Relaxed structures: Pnna GeAsSe(001) on Pbcn BiVO4(010)

1 cell of GeAsSe(001) on 2 of BiVO4(010), with [100] along [001]; the film is strained by +3.2% and −1.6% in the plane and −0.7% along its normal. The learned potential PET-MAD placed the film on the substrate, for up to three pairs of terminations. DFT then relaxed up to 6 Å on each side of the interface, with the rest of the substrate held and the rest of the film rigid, and the same atoms of each slab alone.

The interface (16 As, 16 Bi, 16 Ge, 64 O, 16 Se and 16 V atoms), relaxed in r2SCAN+rVV10:
144
Lattice="0 5.2567 0 -10.0275 0 0 0 0 60.48" pbc="T T F"
O -6.762 0.197 7.418
O -1.748 0.197 7.418
O -8.287 2.43 7.425
O -3.273 2.43 7.425
V -7.521 1.311 8.374
V -2.508 1.311 8.374
Bi -10.027 3.939 8.393
Bi -5.013 3.939 8.393
O -8.797 0.415 9.292
O -3.784 0.415 9.292
O -6.24 2.207 9.287
O -1.226 2.207 9.287
O -8.829 3.08 10.138
O -3.815 3.08 10.138
O -6.212 4.799 10.135
O -1.198 4.799 10.135
V -7.521 3.944 10.975
V -2.508 3.944 10.975
Bi -5.014 1.316 11.085
Bi 0 1.316 11.085
O -6.806 2.84 12.008
O -1.792 2.84 12.008
O -8.235 5.048 12.01
O -3.222 5.048 12.01
O -5.751 0.214 13.365
O -0.737 0.214 13.365
O -9.29 2.415 13.365
O -4.276 2.415 13.365
Bi -7.521 3.942 14.26
Bi -2.507 3.942 14.26
V -5.014 1.314 14.412
V 0 1.314 14.412
O -8.749 0.438 15.268
O -3.735 0.438 15.268
O -6.293 2.19 15.268
O -1.279 2.19 15.268
O -8.749 3.066 16.077
O -3.735 3.066 16.077
O -6.293 4.819 16.077
O -1.279 4.819 16.077
V -5.014 3.942 16.933
V 0 3.942 16.933
Bi -7.521 1.314 17.085
Bi -2.507 1.314 17.085
O -5.751 2.842 17.98
O -0.737 2.842 17.98
O -9.29 5.043 17.98
O -4.276 5.043 17.98
O -6.783 0.214 19.327
O -1.769 0.214 19.327
O -8.258 2.415 19.327
O -3.244 2.415 19.327
Bi -5.014 3.942 20.222
Bi 0 3.942 20.222
V -7.521 1.314 20.375
V -2.507 1.314 20.375
O -8.799 0.438 21.23
O -3.786 0.438 21.23
O -6.242 2.19 21.23
O -1.228 2.19 21.23
O -8.799 3.066 22.04
O -3.786 3.066 22.04
O -6.242 4.819 22.04
O -1.228 4.819 22.04
V -7.521 3.942 22.895
V -2.507 3.942 22.895
Bi -5.014 1.314 23.048
Bi 0 1.314 23.048
O -6.783 2.842 23.943
O -1.769 2.842 23.943
O -8.258 5.043 23.943
O -3.244 5.043 23.943
O -5.73 0.21 25.307
O -0.708 0.211 25.291
O -9.308 2.417 25.306
O -4.303 2.416 25.29
Bi -7.517 3.942 26.225
Bi -2.503 3.942 26.204
V -10.024 1.309 26.338
V -5.011 1.318 26.338
O -3.699 0.449 27.166
O -8.708 0.455 27.178
O -6.326 2.173 27.179
O -1.306 2.179 27.168
O -8.751 3.046 28.028
O -3.742 3.026 27.979
O -6.282 4.837 28.028
O -1.264 4.856 27.98
Bi -7.517 1.313 28.939
Bi -2.503 1.313 28.913
V -4.999 3.926 28.906
V -0.006 3.958 28.906
O -5.755 2.813 29.869
O -0.825 2.868 29.859
O -4.178 5.015 29.857
O -9.277 5.072 29.868
Se -5.931 0.459 32.118
Se -9.083 2.174 32.118
As -3.334 3.04 32.283
As -1.655 4.848 32.282
Ge -7.507 1.317 33.647
Ge -10.007 3.723 33.683
Ge -5.007 4.167 33.684
Ge -2.494 1.316 33.876
As -6.635 3.073 35.166
As -8.38 4.818 35.165
Se -0.919 2.288 35.349
Se -4.067 0.344 35.351
Se -4.056 3.017 37.953
Se -0.925 4.867 37.951
As -6.643 0.428 38.183
As -8.373 2.2 38.173
Ge -2.49 3.941 39.458
Ge -10.019 1.066 39.597
Ge -4.987 1.557 39.598
Ge -7.508 3.938 39.752
As -3.357 0.419 41.035
As -1.626 2.203 41.033
Se -5.944 2.985 41.253
Se -9.068 4.892 41.254
Se -5.941 0.354 43.827
Se -9.065 2.26 43.843
As -3.357 3.045 44.049
As -1.618 4.826 44.063
Ge -7.5 1.3 45.336
Ge -10.018 3.687 45.503
Ge -4.99 4.184 45.485
Ge -2.492 1.31 45.63
As -6.645 3.051 46.904
As -8.37 4.827 46.918
Se -4.052 0.377 47.137
Se -0.928 2.229 47.143
Se -4.082 3.015 49.738
Se -0.911 4.871 49.736
As -6.647 0.424 49.996
As -8.372 2.2 49.999
Ge -2.495 3.943 51.224
Ge -10.021 1.056 51.402
Ge -4.995 1.567 51.4
Ge -7.509 3.941 51.565
As -3.344 0.425 52.803
As -1.642 2.204 52.803
Se -5.945 2.987 53.058
Se -9.068 4.891 53.061

The strained slab of Pnna GeAsSe(001) alone (16 As, 16 Ge and 16 Se atoms), relaxed in r2SCAN+rVV10:
48
Lattice="0 5.2567 0 -10.0275 0 0 0 0 34.56" pbc="T T F"
Se -5.908 0.343 6.773
Se -9.056 2.245 6.77
As -3.321 3.029 7.027
As -1.623 4.815 7.026
Ge -7.483 1.294 8.258
Ge -9.994 3.679 8.426
Ge -4.974 4.165 8.431
Ge -2.47 1.294 8.607
As -6.631 3.03 9.837
As -8.338 4.814 9.834
Se -4.053 0.353 10.09
Se -0.881 2.232 10.085
Se -4.028 2.988 12.689
Se -0.897 4.838 12.687
As -6.614 0.4 12.919
As -8.345 2.172 12.909
Ge -2.462 3.913 14.195
Ge -9.991 1.038 14.333
Ge -4.959 1.528 14.335
Ge -7.479 3.909 14.488
As -3.329 0.39 15.771
As -1.598 2.174 15.769
Se -5.916 2.956 15.989
Se -9.039 4.864 15.99
Se -5.913 0.326 18.563
Se -9.037 2.232 18.579
As -3.329 3.016 18.785
As -1.59 4.798 18.799
Ge -7.472 1.272 20.072
Ge -9.99 3.658 20.24
Ge -4.961 4.155 20.222
Ge -2.464 1.282 20.366
As -6.616 3.023 21.641
As -8.341 4.799 21.655
Se -4.024 0.349 21.874
Se -0.9 2.201 21.879
Se -4.054 2.987 24.474
Se -0.882 4.843 24.472
As -6.619 0.396 24.733
As -8.344 2.171 24.735
Ge -2.467 3.914 25.96
Ge -9.992 1.028 26.139
Ge -4.967 1.539 26.136
Ge -7.481 3.912 26.301
As -3.315 0.396 27.54
As -1.614 2.176 27.539
Se -5.917 2.958 27.794
Se -9.04 4.862 27.797
